Relaxed structures from a DFT study of the (101)[010] symmetric tilt grain boundary in β-Sn

They can include metastable forms and reference structures, such as a clean host or a free molecule. Learned potentials proposed many of the starting structures, and made any amorphous part.

One form of the boundary (Sn20), relaxed in r2SCAN:
{"group": "Cmc2_1", "cell": {"a": 5.883, "b": 6.692, "c": 27.939}, "sites": [["Sn", "4a", 0, 0.0669, 0.2407], ["Sn", "4a", 0, 0.0857, 0.465], ["Sn", "4a", 0, 0.1009, 0.8503], ["Sn", "4a", 0, 0.1426, 0.0628], ["Sn", "4a", 0, 0.1662, 0.6448], ["Sn", "4a", 0, 0.3456, 0.3564], ["Sn", "4a", 0, 0.3714, 0.9427], ["Sn", "4a", 0, 0.3888, 0.1624], ["Sn", "4a", 0, 0.3999, 0.7644], ["Sn", "4a", 0, 0.409, 0.5425]]}

One form of the boundary (Sn20), relaxed in r2SCAN:
{"group": "Cmc2_1", "cell": {"a": 5.883, "b": 6.692, "c": 27.939}, "sites": [["Sn", "4a", 0, 0.0901, 0.0358], ["Sn", "4a", 0, 0.0988, 0.2578], ["Sn", "4a", 0, 0.1121, 0.6557], ["Sn", "4a", 0, 0.1299, 0.4361], ["Sn", "4a", 0, 0.1546, 0.85], ["Sn", "4a", 0, 0.3328, 0.1382], ["Sn", "4a", 0, 0.3584, 0.5562], ["Sn", "4a", 0, 0.3989, 0.3434], ["Sn", "4a", 0, 0.4133, 0.9583], ["Sn", "4a", 0, 0.4338, 0.734]]}

One form of the boundary (Sn24), relaxed in r2SCAN:
{"group": "Cmce", "cell": {"a": 5.883, "b": 6.692, "c": 33.908}, "sites": [["Sn", "8f", 0, 0.0746, 0.3857], ["Sn", "8f", 0, 0.1051, 0.9497], ["Sn", "8f", 0, 0.1168, 0.7107], ["Sn", "8f", 0, 0.1209, 0.1333], ["Sn", "8f", 0, 0.1607, 0.5329], ["Sn", "8f", 0, 0.1826, 0.7993]]}

The cleaved cell (Sn24), relaxed in r2SCAN:
24
Lattice="2.9417 3.346 0 -2.9417 3.346 0 0 0 46.9087" pbc="T T F"
Sn -1.474 2.6 7.934
Sn 1.468 2.184 8.147
Sn 1.468 4.181 10.467
Sn -1.474 3.976 10.954
Sn 1.468 2.615 13.36
Sn -1.474 2.251 13.786
Sn -1.474 4.393 16.092
Sn 1.468 4.1 16.612
Sn -1.474 2.779 18.894
Sn 1.468 2.513 19.43
Sn 1.468 4.517 21.797
Sn -1.474 4.102 22.091
Sn 1.468 4.102 24.818
Sn -1.474 4.517 25.112
Sn -1.474 2.513 27.479
Sn 1.468 2.779 28.015
Sn -1.474 4.1 30.297
Sn 1.468 4.393 30.817
Sn 1.468 2.251 33.123
Sn -1.474 2.615 33.549
Sn 1.468 3.976 35.955
Sn -1.474 4.181 36.442
Sn -1.474 2.184 38.761
Sn 1.468 2.6 38.974
